Relaxed crystal structures

ZnTiN2 (I-42d), relaxed in HSE06:
{"group": "I-42d", "cell": {"a": 4.589, "c": 9.103}, "sites": [["Zn", "4a", 0, 0, 0], ["Ti", "4b", 0, 0, 0.5], ["N", "8d", 0.2769, 0.25, 0.125]]}
